Relaxed point defects in RuTa3 (Pm-3n)

Each is one defect in a periodic cell, named by the atoms that it adds and removes. Nearby atoms may have rearranged, and its site needn't be the most stable one. Unless it was free, the lattice is the bulk crystal's, which may come from another functional.

One interstitial H atom (HRu8Ta24), relaxed in r2SCAN with the lattice free:
33
Lattice="5.142 5.142 5.1413 -10.2833 0 -10.2833 0 10.2833 10.2833" pbc="T T T"
Ta -7.707 3.852 -5.152
Ta -5.133 2.565 -3.863
Ta -6.44 5.127 -2.588
Ta -3.858 5.114 -2.63
Ta -5.168 7.763 -1.291
H -4.169 6.112 -0.98
Ta -2.561 3.841 0.005
Ta -2.519 6.423 0.018
Ta -7.716 8.995 -0.017
Ta 0.003 2.574 1.281
Ta -5.154 7.72 1.291
Ta -1.287 5.149 2.567
Ta 1.286 5.14 2.563
Ru -2.572 7.708 2.565
Ta -6.43 10.284 2.558
Ta -3.86 10.279 2.562
Ta 0 7.706 3.849
Ta -5.142 12.853 3.848
Ru -0.002 5.142 5.133
Ta 2.572 6.422 5.137
Ta -2.575 8.996 5.138
Ru -5.14 10.283 5.136
Ta -2.576 11.566 5.134
Ru -0.034 10.248 5.168
Ta -0.004 7.707 6.42
Ru 2.569 7.71 7.708
Ta -1.286 10.278 7.709
Ta 1.285 10.282 7.71
Ru -2.574 12.851 7.706
Ta -0.003 12.853 8.994
Ru 0.001 10.28 10.274
Ta 2.571 11.567 10.276
Ru 2.577 12.859 12.84
